Relaxed surfaces of BaMg3Si2Al2O10F2 (P-1)

Miller indices refer to the conventional cell with roughly a = 5.3 Å, b = 5.3 Å, c = 10.0 Å, alpha = 95.0°, beta = 95.0°, gamma = 120.0°. A slab's termination, or an adsorbate's site, needn't be the most stable one. Unless it was free, the lattice is the bulk crystal's, which may come from another functional.

A (001) slab (8 Al, 4 Ba, 8 F, 12 Mg, 40 O and 8 Si atoms), relaxed in r2SCAN:
80
Lattice="5.328 0 0 0.0063 9.2059 0 0 0 35.7061" pbc="T T F"
Ba 0 0.005 8.689
O 1.236 2.188 9.476
O 4.091 2.24 9.466
O 0.054 4.53 9.462
O 4.007 7.006 9.471
O 1.325 7.051 9.486
O 2.702 9.173 9.502
Si 0.014 3.075 10.077
Al 0.014 6.088 10.133
Si 2.681 7.649 10.111
Al 2.678 1.593 10.185
O 0.01 3.045 11.719
O 2.678 7.642 11.735
F 5.28 9.19 11.782
O 2.67 1.566 11.892
F 2.62 4.586 11.908
O 5.329 6.149 11.859
Mg 0.912 1.539 12.871
Mg 3.551 3.069 12.889
Mg 0.839 4.602 12.871
Mg 3.584 6.111 12.876
Mg 0.874 7.648 12.867
Mg 3.493 9.203 12.885
F 4.474 1.508 13.858
O 4.425 4.566 13.903
F 1.803 6.141 13.876
O 1.725 9.171 13.878
O 1.743 3.081 14.042
O 4.406 7.69 14.022
Al 4.409 4.587 15.616
Al 1.719 9.197 15.594
Si 1.74 3.07 15.667
Si 4.39 7.671 15.65
O 1.407 1.587 16.259
O 3.188 3.511 16.279
O 0.628 4.09 16.286
O 4.075 6.19 16.252
O 0.494 8.139 16.273
O 3.26 8.676 16.259
Ba 4.403 1.507 17.856
Ba 1.745 6.15 17.851
O 0.192 3.566 19.42
O 2.96 4.145 19.427
O 4.741 6.069 19.447
O 2.894 8.186 19.447
O 0.332 8.723 19.433
O 2.072 1.466 19.454
Si 4.407 4.586 20.039
Al 1.738 3.069 20.09
Al 4.435 7.665 20.112
Si 1.764 9.191 20.056
O 4.405 4.575 21.664
O 1.748 9.172 21.684
F 4.345 1.515 21.83
O 1.723 3.091 21.803
F 1.673 6.148 21.848
O 4.429 7.691 21.828
Mg 5.273 0.008 22.839
Mg 2.563 1.546 22.83
Mg 5.309 3.054 22.835
Mg 2.596 4.587 22.817
Mg 5.236 6.117 22.835
Mg 2.661 7.659 22.821
O 0.819 1.507 23.847
F 3.527 3.07 23.798
O 3.478 6.09 23.814
F 0.874 7.672 23.924
O 3.47 0.014 23.971
O 0.809 4.611 23.987
Al 3.47 6.063 25.521
Si 3.467 0.007 25.595
Al 0.805 1.568 25.573
Si 0.805 4.581 25.629
O 4.823 0.605 26.22
O 2.14 0.65 26.235
O 0.766 3.126 26.244
O 2.057 5.417 26.24
O 4.912 5.468 26.23
O 3.452 7.689 26.204
Ba 0.82 7.651 27.017

A (1-11) slab (12 Al, 6 Ba, 12 F, 18 Mg, 60 O and 12 Si atoms), relaxed in r2SCAN:
120
Lattice="10.6334 0 0 0.8825 10.955 0 0 0 28.3725" pbc="T T F"
F 10.757 4.414 7.669
O 4.197 0.681 8.306
F 3.644 5.454 8.279
O 9.503 0.47 8.375
Mg 1.774 5.11 8.364
Al 2.715 1.472 8.509
Al 8.085 1.38 8.552
O 1.482 0.331 8.75
O 6.751 0.358 8.836
O 8.087 3.014 8.806
O 2.624 3.114 8.832
O 1.501 7.105 9.227
Mg 9.825 3.834 9.31
Mg 4.406 4.078 9.428
Si 10.682 0.615 9.487
Si 5.31 0.778 9.489
O 6.254 7.762 9.489
O 6.081 5.018 9.904
Ba 3.628 8.733 9.922
Ba 8.516 8.874 10.041
O 5.334 2.286 10.107
O 0.82 4.828 10.121
O 10.693 2.114 10.152
Si 6.135 6.52 10.491
Mg 7.11 3.441 10.559
Si 0.932 6.4 10.55
O 11.317 10.398 10.567
O 5.832 10.599 10.593
Mg 1.787 3.254 10.784
O 8.902 4.203 11.093
O 10.096 6.86 11.111
O 3.523 4.186 11.22
O 4.763 6.791 11.383
F 7.946 1.727 11.602
O 7.383 6.638 11.581
F 2.664 1.686 11.677
Al 8.883 5.764 11.818
O 1.992 6.56 11.794
Al 3.532 5.724 11.994
Mg 4.443 2.636 12.12
Mg 9.722 2.597 12.065
Al 0.929 10.407 12.299
Al 6.168 10.483 12.314
O 7.755 9.728 12.436
F 0.876 3.458 12.549
F 6.223 3.526 12.452
O 2.473 9.609 12.539
O 10.613 1.024 13.002
O 5.276 1.075 13.042
O 10.314 9.39 12.993
O 5.026 9.405 13.091
Mg 7.047 1.958 13.478
Mg 1.728 1.914 13.555
O 9.143 5.648 13.554
Si 8.872 9.782 13.626
O 3.865 5.608 13.704
Si 3.563 9.729 13.737
O 8.818 2.994 13.942
O 3.491 2.963 14.019
Ba 0.866 7.101 14.186
Ba 6.183 7.101 14.186
O 2.666 0.253 14.431
O 7.993 0.283 14.353
Si 8.803 4.472 14.635
Si 3.494 4.419 14.747
O 8.501 8.593 14.669
Mg 9.755 1.332 14.817
O 3.223 8.553 14.819
Mg 4.437 1.288 14.895
O 6.208 2.171 15.331
O 7.34 4.797 15.282
O 0.871 2.222 15.371
O 2.052 4.812 15.379
O 9.893 4.592 15.834
F 11.49 10.743 15.824
O 4.611 4.473 15.937
F 6.143 10.676 15.921
Al 6.198 3.718 16.059
Al 0.804 3.794 16.074
Mg 1.762 0.649 16.307
Mg 7.041 0.61 16.253
Al 8.834 8.477 16.379
O 10.374 7.641 16.578
Al 3.483 8.437 16.554
F 8.819 1.561 16.695
F 3.538 1.519 16.77
O 4.983 7.563 16.791
O 7.603 7.411 16.989
O 8.843 10.016 17.153
O 2.27 7.342 17.262
O 3.464 9.998 17.28
Mg 10.579 10.948 17.589
O 6.534 3.602 17.779
O 1.049 3.804 17.805
Si 0.801 7.801 17.822
Mg 5.256 10.76 17.813
Si 6.231 7.681 17.881
O 0.79 1.132 18.221
O 6.149 0.96 18.265
Ba 3.85 5.327 18.332
O 0.913 9.373 18.252
Ba 8.738 5.468 18.451
O 6.285 9.183 18.468
Si 6.173 2.468 18.884
Si 0.802 2.631 18.885
O 6.112 6.439 18.883
Mg 7.96 10.123 18.945
O 10.865 7.096 19.146
Mg 2.541 10.368 19.062
O 8.86 0.132 19.54
O 4.732 2.888 19.537
O 3.397 0.232 19.566
O 10.002 2.915 19.623
Al 3.398 1.867 19.82
Al 8.769 1.774 19.863
O 1.98 2.776 19.998
Mg 10.592 9.092 20.008
O 7.286 2.566 20.066
F 8.722 8.747 20.093
F 1.608 9.787 20.704

A (10-1) slab (6 Al, 3 Ba, 6 F, 9 Mg, 30 O and 6 Si atoms), relaxed in r2SCAN:
60
Lattice="5.328 0 0 1.7371 10.4176 0 0 0 29.1205" pbc="T T F"
O 3.406 7.906 8.118
O 1.914 5.409 8.439
Al 1.945 7.082 8.381
O 5.979 8.126 8.745
Mg 3.547 4.498 8.989
F 5.16 3.522 9.161
Si 4.503 7.706 9.304
O 4.497 6.129 9.774
O 2.936 1.346 9.866
Ba 5.347 0.257 10.195
Mg 0.89 4.891 10.166
O 4.077 8.699 10.503
O 2.679 3.943 10.656
Si 2.722 2.348 11.078
F 1.832 6.454 11.208
Mg 3.595 5.559 11.699
O 1.311 2.017 11.855
O 5.344 4.594 11.962
O 3.89 2.143 12.22
Al 4.443 8.651 12.213
O 6.025 9.399 12.419
Al 5.378 2.991 12.574
O 4.426 7.034 12.801
Mg 6.168 6.07 13.085
O 3.241 9.61 13.057
F 2.607 5.141 13.424
Si 1.776 9.177 13.621
O 1.748 7.637 14.155
O 5.649 2.916 14.303
Ba 2.661 1.359 14.56
Mg 3.529 6.568 14.56
O 6.738 10.22 14.817
O 5.311 5.499 14.965
Si 5.283 3.959 15.499
F 4.452 7.995 15.696
Mg 6.218 7.067 16.035
O 3.817 3.526 16.063
O 2.633 6.103 16.32
Al 7.009 10.145 16.547
O 1.034 3.738 16.701
O 1.431 0.575 16.9
Al 2.615 4.485 16.907
O 1.715 8.542 17.158
O 4.01 0.701 17.266
Mg 3.464 7.577 17.421
F 5.226 6.683 17.912
Si 2.599 0.37 18.042
O 4.379 9.193 18.465
O 2.982 4.437 18.617
Ba 5.302 2.462 18.926
Mg 6.169 8.245 18.954
O 2.386 1.372 19.255
O 2.562 7.007 19.347
Si 2.556 5.43 19.816
F 1.899 9.614 19.959
Mg 3.512 8.639 20.132
O 1.079 5.01 20.375
Al 5.114 6.055 20.739
O 5.145 7.727 20.682
O 3.653 5.23 21.002

A (011) slab (6 Al, 3 Ba, 6 F, 9 Mg, 30 O and 6 Si atoms), relaxed in r2SCAN:
60
Lattice="5.3199 0 0 -1.8135 11.7128 0 0 0 27.3439" pbc="T T F"
F 3.299 8.117 7.895
O -0.695 11.548 8.45
Mg 1.707 7.444 8.65
Al 0.748 10.724 8.708
O 3.863 0.075 8.872
O -0.374 3.717 9.041
O 0.108 6.429 9.094
O 0.787 9.108 9.118
Mg -0.952 8.121 9.609
Si 3.483 11.508 9.609
Ba 2.768 2.597 9.742
Si 0.016 5.003 9.885
O 2.664 7.386 10.354
O 3.475 10.087 10.408
O 0.285 1.044 10.583
O 1.494 4.779 10.623
O 4.257 5.158 11.146
Mg 1.765 9.013 11.075
Al 2.683 5.907 11.237
F -0.067 8.302 11.529
F 0.874 10.721 11.73
Al -0.057 1.326 12.265
O 3.702 2.134 12.315
Mg -0.947 9.926 12.364
O 1.143 2.443 12.88
O 2.307 6.228 12.919
O 2.62 8.916 12.95
O 3.46 11.569 13.162
Si 2.612 2.186 13.523
Ba -0.023 4.86 13.672
Mg 1.731 10.717 13.672
Si 2.663 7.534 13.821
O 0.001 9.865 14.182
O 2.655 0.804 14.394
O 2.968 3.493 14.425
O 4.132 7.278 14.464
O 1.573 7.587 15.029
Mg -0.911 11.508 14.98
Al 0.012 8.395 15.079
F 2.587 10.713 15.614
F 0.022 1.419 15.815
Al 2.591 3.814 16.107
O 1.017 4.563 16.198
Mg 3.509 0.708 16.269
O 3.78 4.942 16.721
O -0.33 8.677 16.761
O -0.014 11.347 16.936
O 2.611 2.335 16.99
Si -0.061 4.718 17.459
Ba 2.507 7.124 17.602
Mg 0.907 1.6 17.735
Si -0.022 9.925 17.735
O 4.488 0.613 18.226
O -0.153 3.292 18.25
O 0.329 6.004 18.303
O 1.412 9.646 18.472
Al 2.714 10.71 18.636
Mg 3.568 2.277 18.694
O -1.164 9.886 18.893
F 1.976 1.604 19.449

A (1-11) slab (6 Al, 3 Ba, 6 F, 9 Mg, 30 O and 6 Si atoms), relaxed in r2SCAN with the first 23 atoms held:
60
Lattice="5.3167 0 0 0.8825 10.955 0 0 0 28.5246" pbc="T T F"
O 1.984 6.507 12.04
F 2.631 1.67 12.091
Al 3.528 5.696 12.243
Mg 4.417 2.587 12.473
Al 0.871 10.432 12.704
F 0.886 3.504 12.856
O 2.416 9.621 12.907
O 5.283 1.034 13.421
O 4.974 9.373 13.405
Mg 1.728 1.935 13.899
O 3.838 5.637 13.97
Si 3.537 9.739 14.084
O 3.502 2.989 14.364
Ba 0.866 7.101 14.569
O 2.665 0.257 14.774
Si 3.512 4.463 15.054
Mg 4.438 1.311 15.239
O 3.211 8.564 15.167
O 0.883 2.212 15.717
O 2.075 4.828 15.733
O 4.634 4.58 16.231
F 6.163 10.697 16.282
Al 0.861 3.769 16.434
F 5.484 3.944 7.908
Mg 1.757 4.705 8.561
O 4.218 0.58 8.711
F 3.405 5.574 8.839
Al 2.745 1.375 8.893
O 1.47 0.309 9.214
O 2.652 3.025 9.154
Mg 4.425 4.013 9.626
O 1.16 7.584 9.747
Si 5.341 0.692 9.887
O 0.825 4.945 10.271
Ba 3.402 8.742 10.363
O 5.361 2.195 10.526
Si 0.853 6.488 10.851
O 5.879 10.513 10.982
Mg 1.764 3.306 11.103
O 3.552 4.136 11.503
O 4.737 6.774 11.595
Mg 1.753 0.644 16.627
Al 3.564 8.462 16.875
F 3.523 1.545 17.113
O 5.148 7.742 17.055
O 2.388 7.4 17.622
O 3.518 10.039 17.568
Mg 5.279 10.792 18.146
O 1.102 3.681 18.162
Si 0.914 7.729 18.322
O 0.768 1.047 18.622
Ba 3.685 5.34 18.718
O 1.023 9.244 18.928
Si 0.774 2.553 19.264
O 5.821 6.564 19.321
Mg 2.603 10.329 19.256
O 4.642 2.891 19.94
O 3.362 0.188 19.952
Al 3.347 1.828 20.223
O 1.896 2.673 20.435

A (01-1) slab (12 Al, 6 Ba, 12 F, 18 Mg, 60 O and 12 Si atoms), relaxed in r2SCAN with the first 44 atoms held:
120
Lattice="10.5615 0 0 1.8042 10.4856 0 0 0 29.0247" pbc="T T F"
Mg 4.404 2.861 12.308
Ba 9.685 2.861 12.308
Mg 5.307 8.104 12.308
Ba 10.587 8.104 12.308
O 5.066 0.981 12.605
O 5.968 6.224 12.605
O 0.2 0.299 12.816
O 1.102 5.542 12.816
Al 6.674 0.694 13.125
Al 7.576 5.937 13.125
F 2.871 2.254 13.515
F 3.773 7.496 13.515
Mg 3.517 0.306 13.74
Mg 4.419 5.549 13.74
O 7.412 2.126 13.823
O 8.314 7.369 13.823
O 5.193 3.626 14.143
O 6.095 8.869 14.143
O 7.672 4.68 14.347
O 8.574 9.922 14.347
Si 1.203 5.207 14.409
Si 2.106 10.449 14.409
Si 6.729 3.377 14.616
Si 7.631 8.62 14.616
O 10.822 3.904 14.678
O 11.724 9.147 14.678
O 2.74 4.957 14.882
O 3.642 10.2 14.882
O 10.18 1.215 15.202
O 11.082 6.457 15.202
Mg 3.514 3.035 15.285
Mg 4.416 8.277 15.285
F 4.159 1.087 15.509
F 5.061 6.33 15.509
Al 10.918 2.647 15.9
Al 11.82 7.89 15.9
O 6.831 3.042 16.209
O 7.733 8.285 16.209
O 1.965 2.36 16.42
O 2.867 7.603 16.42
Mg 2.626 0.48 16.716
Ba 7.907 0.48 16.716
Mg 3.528 5.722 16.716
Ba 8.809 5.722 16.716
O 6.732 3.55 8.101
Ba 0.522 0.146 8.228
O 6.833 7.509 8.16
O 1.754 2.315 8.329
Mg 6.389 5.515 8.264
O 3.252 8.125 8.445
Mg 5.196 8.306 8.847
Al 8.052 2.985 8.979
F 4.675 4.873 9.031
F 5.166 10.158 9.125
O 9.169 9.444 9.247
Mg 5.136 2.891 9.315
Al 8.071 8.077 9.293
O 8.489 1.368 9.377
O 5.89 1.094 9.737
O 9.078 4.102 9.762
Si 1.967 2.45 9.899
O 9.23 6.883 9.866
Si 7.301 0.377 10.013
Si 2.942 7.672 9.975
O 6.989 5.661 10.072
O 3.54 2.266 10.395
Si 8.547 5.519 10.39
O 1.973 6.46 10.352
O 1.074 1.189 10.501
O 4.483 7.402 10.542
F 6.995 8.704 10.635
O 1.344 3.706 10.722
O 2.262 8.99 10.711
Mg 4.285 0.377 10.75
Mg 5.216 5.479 10.934
F 5.888 3.487 11.084
Al 2.099 5.095 11.43
Al 3.068 10.31 11.533
O 7.605 0.214 11.64
O 3.706 4.767 12.007
O 8.789 5.404 11.983
O 4.699 9.979 11.986
O 9.706 3.18 17.041
O 4.227 3.817 17.018
O 5.038 9.09 17.039
O 10.889 8.369 17.385
Al 6.669 8.759 17.492
Al 5.833 3.489 17.594
F 2.045 5.097 17.94
Mg 2.717 3.105 18.091
O 6.589 4.878 18.303
Mg 3.648 8.206 18.275
O 7.474 10.079 18.314
F 2.741 10.366 18.39
O 3.449 1.182 18.483
O 6.859 7.395 18.524
Si 9.947 3.065 18.635
O 4.393 6.318 18.63
O 5.96 2.124 18.672
Si 4.99 0.912 19.049
O 0.944 2.923 18.953
Si 11.193 8.207 19.012
Si 5.966 6.134 19.126
O 9.264 1.701 19.158
O 9.416 4.482 19.263
O 2.042 7.489 19.287
O 10.005 7.215 19.647
Al 10.423 0.507 19.732
Mg 2.797 5.693 19.71
O 11.129 9.625 19.778
F 4.571 8.911 19.9
F 3.258 3.711 19.993
Al 10.442 5.599 20.045
Mg 2.736 0.278 20.178
O 4.681 0.459 20.579
O 6.179 6.268 20.696
Mg 1.543 3.069 20.761
Ba 7.41 8.437 20.797
O 1.1 1.075 20.864
O 1.201 5.034 20.923
